Relaxed structures from a DFT study of an adlayer of atomic H on Ir(111)

They can include metastable forms and reference structures, such as a clean host or a free molecule. Learned potentials proposed many of the starting structures, and made any amorphous part.

A slab (HIr96), relaxed in rev-vdW-DF2 with the first 64 atoms held:
97
Lattice="10.9144 0 0 -5.4572 9.4522 0 0 0 25" pbc="T T F"
Ir 1.364 0.788 6
Ir 4.093 0.788 6
Ir 6.822 0.788 6
Ir 9.55 0.788 6
Ir 0 3.151 6
Ir 2.729 3.151 6
Ir 5.457 3.151 6
Ir 8.186 3.151 6
Ir -1.364 5.514 6
Ir 1.364 5.514 6
Ir 4.093 5.514 6
Ir 6.822 5.514 6
Ir -2.729 7.877 6
Ir 0 7.877 6
Ir 2.729 7.877 6
Ir 5.457 7.877 6
Ir 0 0 8.228
Ir 2.729 0 8.228
Ir 5.457 0 8.228
Ir 8.186 0 8.228
Ir -1.364 2.363 8.228
Ir 1.364 2.363 8.228
Ir 4.093 2.363 8.228
Ir 6.822 2.363 8.228
Ir -2.729 4.726 8.228
Ir 0 4.726 8.228
Ir 2.729 4.726 8.228
Ir 5.457 4.726 8.228
Ir -4.093 7.089 8.228
Ir -1.364 7.089 8.228
Ir 1.364 7.089 8.228
Ir 4.093 7.089 8.228
Ir 0 1.575 10.456
Ir 2.729 1.575 10.456
Ir 5.457 1.575 10.456
Ir 8.186 1.575 10.456
Ir -1.364 3.938 10.456
Ir 1.364 3.938 10.456
Ir 4.093 3.938 10.456
Ir 6.822 3.938 10.456
Ir -2.729 6.301 10.456
Ir 0 6.301 10.456
Ir 2.729 6.301 10.456
Ir 5.457 6.301 10.456
Ir -4.093 8.665 10.456
Ir -1.364 8.665 10.456
Ir 1.364 8.665 10.456
Ir 4.093 8.665 10.456
Ir 1.364 0.788 12.684
Ir 4.093 0.788 12.684
Ir 6.822 0.788 12.684
Ir 9.55 0.788 12.684
Ir 0 3.151 12.684
Ir 2.729 3.151 12.684
Ir 5.457 3.151 12.684
Ir 8.186 3.151 12.684
Ir -1.364 5.514 12.684
Ir 1.364 5.514 12.684
Ir 4.093 5.514 12.684
Ir 6.822 5.514 12.684
Ir -2.729 7.877 12.684
Ir 0 7.877 12.684
Ir 2.729 7.877 12.684
Ir 5.457 7.877 12.684
Ir -1.359 2.36 14.9
Ir 1.368 2.36 14.899
Ir 4.099 2.359 14.9
Ir 6.825 2.358 14.901
Ir -2.723 4.726 14.901
Ir 0.005 4.729 14.903
Ir 2.733 4.724 14.901
Ir 5.462 4.723 14.899
Ir -4.086 7.086 14.9
Ir -1.356 7.088 14.907
Ir 1.368 7.087 14.907
Ir 4.097 7.086 14.901
Ir -2.72 9.447 14.903
Ir 0.005 9.446 14.907
Ir 2.728 9.446 14.904
Ir -5.452 9.45 14.899
Ir 0.013 1.568 17.082
Ir 2.739 1.573 17.082
Ir 5.471 1.585 17.084
Ir 8.201 1.571 17.082
Ir -1.353 3.928 17.082
Ir 1.38 3.927 17.081
Ir 4.107 3.93 17.082
Ir 6.836 3.93 17.082
Ir -2.73 6.284 17.084
Ir 0.016 6.257 17.108
Ir 2.759 6.284 17.085
Ir 5.472 6.294 17.082
Ir -4.085 8.657 17.082
Ir -1.384 8.676 17.109
Ir 1.411 8.673 17.108
Ir 4.111 8.657 17.081
H -0.01 7.883 18.12

A slab (HIr96), relaxed in rev-vdW-DF2 with the first 64 atoms held:
97
Lattice="10.9144 0 0 -5.4572 9.4522 0 0 0 25" pbc="T T F"
Ir 1.364 0.788 6
Ir 4.093 0.788 6
Ir 6.822 0.788 6
Ir 9.55 0.788 6
Ir 0 3.151 6
Ir 2.729 3.151 6
Ir 5.457 3.151 6
Ir 8.186 3.151 6
Ir -1.364 5.514 6
Ir 1.364 5.514 6
Ir 4.093 5.514 6
Ir 6.822 5.514 6
Ir -2.729 7.877 6
Ir 0 7.877 6
Ir 2.729 7.877 6
Ir 5.457 7.877 6
Ir 0 0 8.228
Ir 2.729 0 8.228
Ir 5.457 0 8.228
Ir 8.186 0 8.228
Ir -1.364 2.363 8.228
Ir 1.364 2.363 8.228
Ir 4.093 2.363 8.228
Ir 6.822 2.363 8.228
Ir -2.729 4.726 8.228
Ir 0 4.726 8.228
Ir 2.729 4.726 8.228
Ir 5.457 4.726 8.228
Ir -4.093 7.089 8.228
Ir -1.364 7.089 8.228
Ir 1.364 7.089 8.228
Ir 4.093 7.089 8.228
Ir 0 1.575 10.456
Ir 2.729 1.575 10.456
Ir 5.457 1.575 10.456
Ir 8.186 1.575 10.456
Ir -1.364 3.938 10.456
Ir 1.364 3.938 10.456
Ir 4.093 3.938 10.456
Ir 6.822 3.938 10.456
Ir -2.729 6.301 10.456
Ir 0 6.301 10.456
Ir 2.729 6.301 10.456
Ir 5.457 6.301 10.456
Ir -4.093 8.665 10.456
Ir -1.364 8.665 10.456
Ir 1.364 8.665 10.456
Ir 4.093 8.665 10.456
Ir 1.364 0.788 12.684
Ir 4.093 0.788 12.684
Ir 6.822 0.788 12.684
Ir 9.55 0.788 12.684
Ir 0 3.151 12.684
Ir 2.729 3.151 12.684
Ir 5.457 3.151 12.684
Ir 8.186 3.151 12.684
Ir -1.364 5.514 12.684
Ir 1.364 5.514 12.684
Ir 4.093 5.514 12.684
Ir 6.822 5.514 12.684
Ir -2.729 7.877 12.684
Ir 0 7.877 12.684
Ir 2.729 7.877 12.684
Ir 5.457 7.877 12.684
Ir 2.737 0 14.9
Ir 5.462 0.008 14.91
Ir 8.185 0.001 14.9
Ir 1.374 2.361 14.907
Ir 4.104 2.357 14.911
Ir 6.817 2.355 14.91
Ir 9.547 2.359 14.906
Ir 0.003 4.724 14.9
Ir 2.735 4.719 14.907
Ir 5.461 4.719 14.9
Ir 8.185 4.717 14.905
Ir -4.089 7.087 14.9
Ir -1.357 7.094 14.905
Ir 1.366 7.093 14.906
Ir 4.096 7.087 14.901
Ir -5.454 9.451 14.901
Ir 0.011 1.569 17.083
Ir 2.728 1.568 17.082
Ir 8.209 1.568 17.082
Ir -1.353 3.933 17.083
Ir 1.372 3.934 17.084
Ir 4.099 3.943 17.082
Ir 6.835 3.943 17.081
Ir -2.718 6.295 17.084
Ir 0.01 6.294 17.083
Ir 2.74 6.295 17.083
Ir 5.469 6.297 17.082
Ir 1.382 8.648 17.082
Ir -4.084 8.657 17.082
Ir -1.361 8.65 17.081
Ir 4.103 8.659 17.083
Ir 5.467 1.569 17.171
H 5.487 1.558 18.771

A slab (HIr96), relaxed in rev-vdW-DF2 with the first 64 atoms held:
97
Lattice="10.9144 0 0 -5.4572 9.4522 0 0 0 25" pbc="T T F"
Ir 1.364 0.788 6
Ir 4.093 0.788 6
Ir 6.822 0.788 6
Ir 9.55 0.788 6
Ir 0 3.151 6
Ir 2.729 3.151 6
Ir 5.457 3.151 6
Ir 8.186 3.151 6
Ir -1.364 5.514 6
Ir 1.364 5.514 6
Ir 4.093 5.514 6
Ir 6.822 5.514 6
Ir -2.729 7.877 6
Ir 0 7.877 6
Ir 2.729 7.877 6
Ir 5.457 7.877 6
Ir 0 0 8.228
Ir 2.729 0 8.228
Ir 5.457 0 8.228
Ir 8.186 0 8.228
Ir -1.364 2.363 8.228
Ir 1.364 2.363 8.228
Ir 4.093 2.363 8.228
Ir 6.822 2.363 8.228
Ir -2.729 4.726 8.228
Ir 0 4.726 8.228
Ir 2.729 4.726 8.228
Ir 5.457 4.726 8.228
Ir -4.093 7.089 8.228
Ir -1.364 7.089 8.228
Ir 1.364 7.089 8.228
Ir 4.093 7.089 8.228
Ir 0 1.575 10.456
Ir 2.729 1.575 10.456
Ir 5.457 1.575 10.456
Ir 8.186 1.575 10.456
Ir -1.364 3.938 10.456
Ir 1.364 3.938 10.456
Ir 4.093 3.938 10.456
Ir 6.822 3.938 10.456
Ir -2.729 6.301 10.456
Ir 0 6.301 10.456
Ir 2.729 6.301 10.456
Ir 5.457 6.301 10.456
Ir -4.093 8.665 10.456
Ir -1.364 8.665 10.456
Ir 1.364 8.665 10.456
Ir 4.093 8.665 10.456
Ir 1.364 0.788 12.684
Ir 4.093 0.788 12.684
Ir 6.822 0.788 12.684
Ir 9.55 0.788 12.684
Ir 0 3.151 12.684
Ir 2.729 3.151 12.684
Ir 5.457 3.151 12.684
Ir 8.186 3.151 12.684
Ir -1.364 5.514 12.684
Ir 1.364 5.514 12.684
Ir 4.093 5.514 12.684
Ir 6.822 5.514 12.684
Ir -2.729 7.877 12.684
Ir 0 7.877 12.684
Ir 2.729 7.877 12.684
Ir 5.457 7.877 12.684
Ir -1.359 2.361 14.9
Ir 1.37 2.361 14.902
Ir 4.099 2.36 14.899
Ir 6.826 2.361 14.901
Ir -2.719 4.727 14.905
Ir 0.004 4.728 14.902
Ir 2.735 4.722 14.9
Ir 5.463 4.723 14.899
Ir -4.083 7.086 14.903
Ir -1.36 7.087 14.907
Ir 1.365 7.085 14.902
Ir 4.098 7.086 14.902
Ir -5.452 9.449 14.901
Ir -2.721 9.446 14.903
Ir 0.004 9.443 14.905
Ir 2.733 9.449 14.9
Ir 0.013 1.568 17.083
Ir 2.745 1.569 17.081
Ir 5.473 1.569 17.082
Ir 8.201 1.567 17.082
Ir -1.349 3.912 17.08
Ir 1.381 3.927 17.082
Ir 4.109 3.929 17.082
Ir 6.835 3.928 17.082
Ir -2.746 6.278 17.116
Ir 0.05 6.273 17.12
Ir 2.747 6.293 17.082
Ir 5.471 6.291 17.081
Ir -4.096 8.666 17.08
Ir -1.352 8.692 17.116
Ir 1.395 8.664 17.08
Ir 4.106 8.657 17.083
H -1.336 7.073 18.113

A slab (H4Ir96), relaxed in rev-vdW-DF2 with the first 64 atoms held:
100
Lattice="10.9144 0 0 -5.4572 9.4522 0 0 0 25" pbc="T T F"
Ir 1.364 0.788 6
Ir 4.093 0.788 6
Ir 6.822 0.788 6
Ir 9.55 0.788 6
Ir 0 3.151 6
Ir 2.729 3.151 6
Ir 5.457 3.151 6
Ir 8.186 3.151 6
Ir -1.364 5.514 6
Ir 1.364 5.514 6
Ir 4.093 5.514 6
Ir 6.822 5.514 6
Ir -2.729 7.877 6
Ir 0 7.877 6
Ir 2.729 7.877 6
Ir 5.457 7.877 6
Ir 0 0 8.228
Ir 2.729 0 8.228
Ir 5.457 0 8.228
Ir 8.186 0 8.228
Ir -1.364 2.363 8.228
Ir 1.364 2.363 8.228
Ir 4.093 2.363 8.228
Ir 6.822 2.363 8.228
Ir -2.729 4.726 8.228
Ir 0 4.726 8.228
Ir 2.729 4.726 8.228
Ir 5.457 4.726 8.228
Ir -4.093 7.089 8.228
Ir -1.364 7.089 8.228
Ir 1.364 7.089 8.228
Ir 4.093 7.089 8.228
Ir 0 1.575 10.456
Ir 2.729 1.575 10.456
Ir 5.457 1.575 10.456
Ir 8.186 1.575 10.456
Ir -1.364 3.938 10.456
Ir 1.364 3.938 10.456
Ir 4.093 3.938 10.456
Ir 6.822 3.938 10.456
Ir -2.729 6.301 10.456
Ir 0 6.301 10.456
Ir 2.729 6.301 10.456
Ir 5.457 6.301 10.456
Ir -4.093 8.665 10.456
Ir -1.364 8.665 10.456
Ir 1.364 8.665 10.456
Ir 4.093 8.665 10.456
Ir 1.364 0.788 12.684
Ir 4.093 0.788 12.684
Ir 6.822 0.788 12.684
Ir 9.55 0.788 12.684
Ir 0 3.151 12.684
Ir 2.729 3.151 12.684
Ir 5.457 3.151 12.684
Ir 8.186 3.151 12.684
Ir -1.364 5.514 12.684
Ir 1.364 5.514 12.684
Ir 4.093 5.514 12.684
Ir 6.822 5.514 12.684
Ir -2.729 7.877 12.684
Ir 0 7.877 12.684
Ir 2.729 7.877 12.684
Ir 5.457 7.877 12.684
Ir -1.358 2.359 14.902
Ir 1.37 2.359 14.902
Ir 4.099 2.359 14.902
Ir 6.827 2.359 14.902
Ir -2.722 4.723 14.901
Ir 0.003 4.724 14.904
Ir 2.735 4.723 14.901
Ir 5.46 4.724 14.904
Ir -4.087 7.085 14.902
Ir -1.359 7.085 14.902
Ir 1.371 7.085 14.902
Ir 4.098 7.085 14.902
Ir -5.451 9.449 14.902
Ir 0.006 9.449 14.901
Ir -2.725 9.45 14.904
Ir 2.732 9.45 14.904
Ir 2.744 1.54 17.104
Ir 8.201 1.54 17.104
Ir 0.015 1.566 17.08
Ir 5.473 1.566 17.08
Ir -1.326 3.943 17.103
Ir 1.354 3.945 17.104
Ir 4.132 3.943 17.103
Ir 6.811 3.945 17.104
Ir -2.713 6.292 17.08
Ir 0.016 6.266 17.104
Ir 2.744 6.292 17.08
Ir 5.473 6.266 17.104
Ir -4.054 8.669 17.103
Ir -1.374 8.671 17.104
Ir 1.403 8.669 17.103
Ir 4.083 8.671 17.104
H 2.717 3.146 18.124
H 8.174 3.147 18.124
H -0.012 7.872 18.124
H 5.446 7.873 18.124

A slab (H4Ir96), relaxed in rev-vdW-DF2 with the first 64 atoms held:
100
Lattice="10.9144 0 0 -5.4572 9.4522 0 0 0 25" pbc="T T F"
Ir 1.364 0.788 6
Ir 4.093 0.788 6
Ir 6.822 0.788 6
Ir 9.55 0.788 6
Ir 0 3.151 6
Ir 2.729 3.151 6
Ir 5.457 3.151 6
Ir 8.186 3.151 6
Ir -1.364 5.514 6
Ir 1.364 5.514 6
Ir 4.093 5.514 6
Ir 6.822 5.514 6
Ir -2.729 7.877 6
Ir 0 7.877 6
Ir 2.729 7.877 6
Ir 5.457 7.877 6
Ir 0 0 8.228
Ir 2.729 0 8.228
Ir 5.457 0 8.228
Ir 8.186 0 8.228
Ir -1.364 2.363 8.228
Ir 1.364 2.363 8.228
Ir 4.093 2.363 8.228
Ir 6.822 2.363 8.228
Ir -2.729 4.726 8.228
Ir 0 4.726 8.228
Ir 2.729 4.726 8.228
Ir 5.457 4.726 8.228
Ir -4.093 7.089 8.228
Ir -1.364 7.089 8.228
Ir 1.364 7.089 8.228
Ir 4.093 7.089 8.228
Ir 0 1.575 10.456
Ir 2.729 1.575 10.456
Ir 5.457 1.575 10.456
Ir 8.186 1.575 10.456
Ir -1.364 3.938 10.456
Ir 1.364 3.938 10.456
Ir 4.093 3.938 10.456
Ir 6.822 3.938 10.456
Ir -2.729 6.301 10.456
Ir 0 6.301 10.456
Ir 2.729 6.301 10.456
Ir 5.457 6.301 10.456
Ir -4.093 8.665 10.456
Ir -1.364 8.665 10.456
Ir 1.364 8.665 10.456
Ir 4.093 8.665 10.456
Ir 1.364 0.788 12.684
Ir 4.093 0.788 12.684
Ir 6.822 0.788 12.684
Ir 9.55 0.788 12.684
Ir 0 3.151 12.684
Ir 2.729 3.151 12.684
Ir 5.457 3.151 12.684
Ir 8.186 3.151 12.684
Ir -1.364 5.514 12.684
Ir 1.364 5.514 12.684
Ir 4.093 5.514 12.684
Ir 6.822 5.514 12.684
Ir -2.729 7.877 12.684
Ir 0 7.877 12.684
Ir 2.729 7.877 12.684
Ir 5.457 7.877 12.684
Ir -1.36 2.356 14.906
Ir 1.37 2.369 14.903
Ir 4.103 2.365 14.904
Ir 6.83 2.363 14.907
Ir -2.721 4.721 14.907
Ir 0.011 4.722 14.912
Ir 2.728 4.727 14.909
Ir 5.46 4.729 14.912
Ir -1.359 7.079 14.907
Ir 1.377 7.091 14.911
Ir 4.097 7.077 14.908
Ir 6.82 7.079 14.903
Ir -5.455 9.45 14.905
Ir -2.723 9.448 14.91
Ir 0.013 9.448 14.904
Ir 2.729 9.444 14.914
Ir 8.205 1.541 17.1
Ir 0.024 1.555 17.077
Ir 2.746 1.561 17.079
Ir 5.451 1.568 17.079
Ir -1.331 3.946 17.106
Ir 4.107 3.921 17.075
Ir 6.808 3.941 17.103
Ir -2.71 6.31 17.079
Ir 0.001 6.299 17.075
Ir 2.739 6.294 17.075
Ir -4.077 8.664 17.076
Ir -1.36 8.656 17.077
Ir 4.115 8.665 17.077
Ir 1.38 3.929 17.163
Ir 5.467 6.301 17.163
Ir 1.371 8.657 17.164
H 8.179 3.157 18.129
H 1.402 3.931 18.763
H 5.471 6.29 18.764
H 1.393 8.64 18.764

A slab (H4Ir96), relaxed in rev-vdW-DF2 with the first 64 atoms held:
100
Lattice="10.9144 0 0 -5.4572 9.4522 0 0 0 25" pbc="T T F"
Ir 1.364 0.788 6
Ir 4.093 0.788 6
Ir 6.822 0.788 6
Ir 9.55 0.788 6
Ir 0 3.151 6
Ir 2.729 3.151 6
Ir 5.457 3.151 6
Ir 8.186 3.151 6
Ir -1.364 5.514 6
Ir 1.364 5.514 6
Ir 4.093 5.514 6
Ir 6.822 5.514 6
Ir -2.729 7.877 6
Ir 0 7.877 6
Ir 2.729 7.877 6
Ir 5.457 7.877 6
Ir 0 0 8.228
Ir 2.729 0 8.228
Ir 5.457 0 8.228
Ir 8.186 0 8.228
Ir -1.364 2.363 8.228
Ir 1.364 2.363 8.228
Ir 4.093 2.363 8.228
Ir 6.822 2.363 8.228
Ir -2.729 4.726 8.228
Ir 0 4.726 8.228
Ir 2.729 4.726 8.228
Ir 5.457 4.726 8.228
Ir -4.093 7.089 8.228
Ir -1.364 7.089 8.228
Ir 1.364 7.089 8.228
Ir 4.093 7.089 8.228
Ir 0 1.575 10.456
Ir 2.729 1.575 10.456
Ir 5.457 1.575 10.456
Ir 8.186 1.575 10.456
Ir -1.364 3.938 10.456
Ir 1.364 3.938 10.456
Ir 4.093 3.938 10.456
Ir 6.822 3.938 10.456
Ir -2.729 6.301 10.456
Ir 0 6.301 10.456
Ir 2.729 6.301 10.456
Ir 5.457 6.301 10.456
Ir -4.093 8.665 10.456
Ir -1.364 8.665 10.456
Ir 1.364 8.665 10.456
Ir 4.093 8.665 10.456
Ir 1.364 0.788 12.684
Ir 4.093 0.788 12.684
Ir 6.822 0.788 12.684
Ir 9.55 0.788 12.684
Ir 0 3.151 12.684
Ir 2.729 3.151 12.684
Ir 5.457 3.151 12.684
Ir 8.186 3.151 12.684
Ir -1.364 5.514 12.684
Ir 1.364 5.514 12.684
Ir 4.093 5.514 12.684
Ir 6.822 5.514 12.684
Ir -2.729 7.877 12.684
Ir 0 7.877 12.684
Ir 2.729 7.877 12.684
Ir 5.457 7.877 12.684
Ir 2.729 -0.001 14.901
Ir -1.364 2.362 14.901
Ir 1.369 2.362 14.902
Ir 4.098 2.36 14.903
Ir 6.824 2.359 14.902
Ir -2.724 4.725 14.902
Ir 0.005 4.723 14.903
Ir 2.731 4.722 14.902
Ir 5.458 4.725 14.902
Ir -4.087 7.085 14.903
Ir -1.361 7.085 14.902
Ir 1.365 7.088 14.902
Ir 4.098 7.088 14.902
Ir -5.454 9.448 14.902
Ir 2.734 9.449 14.903
Ir 0.004 9.451 14.902
Ir 2.738 1.537 17.102
Ir 0.004 1.573 17.078
Ir 5.452 1.578 17.107
Ir 8.223 1.585 17.103
Ir -1.355 3.899 17.102
Ir 1.359 3.941 17.107
Ir 4.13 3.949 17.102
Ir 6.825 3.936 17.078
Ir -2.734 6.304 17.107
Ir 0.038 6.312 17.102
Ir 2.733 6.299 17.078
Ir 5.466 6.263 17.102
Ir 1.374 8.626 17.102
Ir -4.055 8.675 17.102
Ir -1.361 8.662 17.078
Ir 4.088 8.667 17.107
H 6.825 0.786 18.126
H 2.731 3.148 18.126
H -1.363 5.511 18.127
H 5.46 7.875 18.127

A slab (H4Ir96), relaxed in rev-vdW-DF2 with the first 64 atoms held:
100
Lattice="10.9144 0 0 -5.4572 9.4522 0 0 0 25" pbc="T T F"
Ir 1.364 0.788 6
Ir 4.093 0.788 6
Ir 6.822 0.788 6
Ir 9.55 0.788 6
Ir 0 3.151 6
Ir 2.729 3.151 6
Ir 5.457 3.151 6
Ir 8.186 3.151 6
Ir -1.364 5.514 6
Ir 1.364 5.514 6
Ir 4.093 5.514 6
Ir 6.822 5.514 6
Ir -2.729 7.877 6
Ir 0 7.877 6
Ir 2.729 7.877 6
Ir 5.457 7.877 6
Ir 0 0 8.228
Ir 2.729 0 8.228
Ir 5.457 0 8.228
Ir 8.186 0 8.228
Ir -1.364 2.363 8.228
Ir 1.364 2.363 8.228
Ir 4.093 2.363 8.228
Ir 6.822 2.363 8.228
Ir -2.729 4.726 8.228
Ir 0 4.726 8.228
Ir 2.729 4.726 8.228
Ir 5.457 4.726 8.228
Ir -4.093 7.089 8.228
Ir -1.364 7.089 8.228
Ir 1.364 7.089 8.228
Ir 4.093 7.089 8.228
Ir 0 1.575 10.456
Ir 2.729 1.575 10.456
Ir 5.457 1.575 10.456
Ir 8.186 1.575 10.456
Ir -1.364 3.938 10.456
Ir 1.364 3.938 10.456
Ir 4.093 3.938 10.456
Ir 6.822 3.938 10.456
Ir -2.729 6.301 10.456
Ir 0 6.301 10.456
Ir 2.729 6.301 10.456
Ir 5.457 6.301 10.456
Ir -4.093 8.665 10.456
Ir -1.364 8.665 10.456
Ir 1.364 8.665 10.456
Ir 4.093 8.665 10.456
Ir 1.364 0.788 12.684
Ir 4.093 0.788 12.684
Ir 6.822 0.788 12.684
Ir 9.55 0.788 12.684
Ir 0 3.151 12.684
Ir 2.729 3.151 12.684
Ir 5.457 3.151 12.684
Ir 8.186 3.151 12.684
Ir -1.364 5.514 12.684
Ir 1.364 5.514 12.684
Ir 4.093 5.514 12.684
Ir 6.822 5.514 12.684
Ir -2.729 7.877 12.684
Ir 0 7.877 12.684
Ir 2.729 7.877 12.684
Ir 5.457 7.877 12.684
Ir 0.002 0.002 14.911
Ir 2.737 0.002 14.907
Ir 5.475 0 14.908
Ir 1.366 2.368 14.908
Ir 4.101 2.361 14.899
Ir 6.831 2.363 14.908
Ir 9.552 2.355 14.904
Ir 0.009 4.721 14.915
Ir 2.73 4.723 14.915
Ir 5.463 4.717 14.909
Ir 8.191 4.715 14.909
Ir -4.088 7.082 14.894
Ir -1.355 7.076 14.904
Ir 1.372 7.091 14.904
Ir 4.093 7.083 14.907
Ir 2.726 9.45 14.918
Ir 0.038 1.577 17.1
Ir 2.748 1.559 17.077
Ir 5.454 1.571 17.075
Ir 8.175 1.586 17.1
Ir -1.351 3.944 17.08
Ir 4.106 3.929 17.078
Ir -2.716 6.303 17.076
Ir 0.002 6.297 17.075
Ir 2.748 6.295 17.076
Ir 5.469 6.303 17.076
Ir -4.062 8.647 17.079
Ir 4.12 8.62 17.105
Ir -1.361 8.655 17.078
Ir 1.379 3.933 17.165
Ir 6.832 3.937 17.164
Ir 1.361 8.648 17.164
H 9.558 0.786 18.121
H 1.397 3.926 18.765
H 6.837 3.925 18.764
H 1.362 8.63 18.764

A slab (H4Ir96), relaxed in rev-vdW-DF2 with the first 64 atoms held:
100
Lattice="10.9144 0 0 -5.4572 9.4522 0 0 0 25" pbc="T T F"
Ir 1.364 0.788 6
Ir 4.093 0.788 6
Ir 6.822 0.788 6
Ir 9.55 0.788 6
Ir 0 3.151 6
Ir 2.729 3.151 6
Ir 5.457 3.151 6
Ir 8.186 3.151 6
Ir -1.364 5.514 6
Ir 1.364 5.514 6
Ir 4.093 5.514 6
Ir 6.822 5.514 6
Ir -2.729 7.877 6
Ir 0 7.877 6
Ir 2.729 7.877 6
Ir 5.457 7.877 6
Ir 0 0 8.228
Ir 2.729 0 8.228
Ir 5.457 0 8.228
Ir 8.186 0 8.228
Ir -1.364 2.363 8.228
Ir 1.364 2.363 8.228
Ir 4.093 2.363 8.228
Ir 6.822 2.363 8.228
Ir -2.729 4.726 8.228
Ir 0 4.726 8.228
Ir 2.729 4.726 8.228
Ir 5.457 4.726 8.228
Ir -4.093 7.089 8.228
Ir -1.364 7.089 8.228
Ir 1.364 7.089 8.228
Ir 4.093 7.089 8.228
Ir 0 1.575 10.456
Ir 2.729 1.575 10.456
Ir 5.457 1.575 10.456
Ir 8.186 1.575 10.456
Ir -1.364 3.938 10.456
Ir 1.364 3.938 10.456
Ir 4.093 3.938 10.456
Ir 6.822 3.938 10.456
Ir -2.729 6.301 10.456
Ir 0 6.301 10.456
Ir 2.729 6.301 10.456
Ir 5.457 6.301 10.456
Ir -4.093 8.664 10.456
Ir -1.364 8.664 10.456
Ir 1.364 8.664 10.456
Ir 4.093 8.664 10.456
Ir 1.364 0.788 12.684
Ir 4.093 0.788 12.684
Ir 6.822 0.788 12.684
Ir 9.55 0.788 12.684
Ir 0 3.151 12.684
Ir 2.729 3.151 12.684
Ir 5.457 3.151 12.684
Ir 8.186 3.151 12.684
Ir -1.364 5.514 12.684
Ir 1.364 5.514 12.684
Ir 4.093 5.514 12.684
Ir 6.822 5.514 12.684
Ir -2.729 7.877 12.684
Ir 0 7.877 12.684
Ir 2.729 7.877 12.684
Ir 5.457 7.877 12.684
Ir -1.358 2.359 14.892
Ir 1.372 2.357 14.914
Ir 4.099 2.359 14.892
Ir 6.829 2.357 14.914
Ir -2.721 4.721 14.914
Ir 0.008 4.721 14.914
Ir 2.736 4.721 14.914
Ir 5.465 4.721 14.914
Ir -4.086 7.085 14.892
Ir -1.357 7.083 14.914
Ir 1.371 7.085 14.892
Ir 4.1 7.083 14.914
Ir -5.45 9.448 14.914
Ir -2.722 9.447 14.914
Ir 0.008 9.448 14.914
Ir 2.735 9.447 14.914
Ir 0.006 1.572 17.077
Ir 2.745 1.566 17.076
Ir 5.462 1.572 17.077
Ir 8.203 1.566 17.076
Ir -1.348 3.928 17.076
Ir 4.11 3.928 17.076
Ir -2.724 6.298 17.077
Ir 0.017 6.292 17.076
Ir 2.734 6.298 17.077
Ir 5.474 6.292 17.076
Ir -4.077 8.654 17.076
Ir 1.381 8.654 17.076
Ir 1.38 3.929 17.173
Ir 6.837 3.929 17.173
Ir -1.348 8.655 17.173
Ir 4.109 8.655 17.173
H 1.41 3.912 18.773
H 6.867 3.912 18.773
H -1.319 8.638 18.773
H 4.139 8.638 18.773

A slab (H4Ir96), relaxed in rev-vdW-DF2 with the first 64 atoms held:
100
Lattice="10.9144 0 0 -5.4572 9.4522 0 0 0 25" pbc="T T F"
Ir 1.364 0.788 6
Ir 4.093 0.788 6
Ir 6.822 0.788 6
Ir 9.55 0.788 6
Ir 0 3.151 6
Ir 2.729 3.151 6
Ir 5.457 3.151 6
Ir 8.186 3.151 6
Ir -1.364 5.514 6
Ir 1.364 5.514 6
Ir 4.093 5.514 6
Ir 6.822 5.514 6
Ir -2.729 7.877 6
Ir 0 7.877 6
Ir 2.729 7.877 6
Ir 5.457 7.877 6
Ir 0 0 8.228
Ir 2.729 0 8.228
Ir 5.457 0 8.228
Ir 8.186 0 8.228
Ir -1.364 2.363 8.228
Ir 1.364 2.363 8.228
Ir 4.093 2.363 8.228
Ir 6.822 2.363 8.228
Ir -2.729 4.726 8.228
Ir 0 4.726 8.228
Ir 2.729 4.726 8.228
Ir 5.457 4.726 8.228
Ir -4.093 7.089 8.228
Ir -1.364 7.089 8.228
Ir 1.364 7.089 8.228
Ir 4.093 7.089 8.228
Ir 0 1.575 10.456
Ir 2.729 1.575 10.456
Ir 5.457 1.575 10.456
Ir 8.186 1.575 10.456
Ir -1.364 3.938 10.456
Ir 1.364 3.938 10.456
Ir 4.093 3.938 10.456
Ir 6.822 3.938 10.456
Ir -2.729 6.301 10.456
Ir 0 6.301 10.456
Ir 2.729 6.301 10.456
Ir 5.457 6.301 10.456
Ir -4.093 8.664 10.456
Ir -1.364 8.664 10.456
Ir 1.364 8.664 10.456
Ir 4.093 8.664 10.456
Ir 1.364 0.788 12.684
Ir 4.093 0.788 12.684
Ir 6.822 0.788 12.684
Ir 9.55 0.788 12.684
Ir 0 3.151 12.684
Ir 2.729 3.151 12.684
Ir 5.457 3.151 12.684
Ir 8.186 3.151 12.684
Ir -1.364 5.514 12.684
Ir 1.364 5.514 12.684
Ir 4.093 5.514 12.684
Ir 6.822 5.514 12.684
Ir -2.729 7.877 12.684
Ir 0 7.877 12.684
Ir 2.729 7.877 12.684
Ir 5.457 7.877 12.684
Ir 5.472 0 14.908
Ir 1.37 2.37 14.902
Ir 4.104 2.368 14.903
Ir 6.827 2.368 14.905
Ir 9.55 2.359 14.897
Ir 0.011 4.723 14.914
Ir 2.734 4.726 14.915
Ir 5.466 4.728 14.925
Ir 8.185 4.72 14.908
Ir -1.362 7.075 14.91
Ir 1.375 7.09 14.91
Ir 4.098 7.074 14.912
Ir 6.82 7.076 14.903
Ir -5.455 9.448 14.904
Ir -2.723 9.449 14.91
Ir 2.727 9.444 14.915
Ir 0.005 1.564 17.074
Ir 2.741 1.559 17.078
Ir 5.455 1.571 17.075
Ir 8.208 1.567 17.074
Ir -1.354 3.929 17.077
Ir 4.098 3.919 17.078
Ir -2.708 6.302 17.076
Ir 0 6.297 17.076
Ir 2.736 6.295 17.075
Ir -4.078 8.667 17.074
Ir -1.362 8.656 17.078
Ir 4.112 8.669 17.077
Ir 1.375 3.928 17.167
Ir 6.84 3.919 17.161
Ir 5.463 6.308 17.16
Ir 1.372 8.659 17.166
H 1.399 3.92 18.766
H 6.867 3.885 18.759
H 5.471 6.313 18.759
H 1.397 8.643 18.766
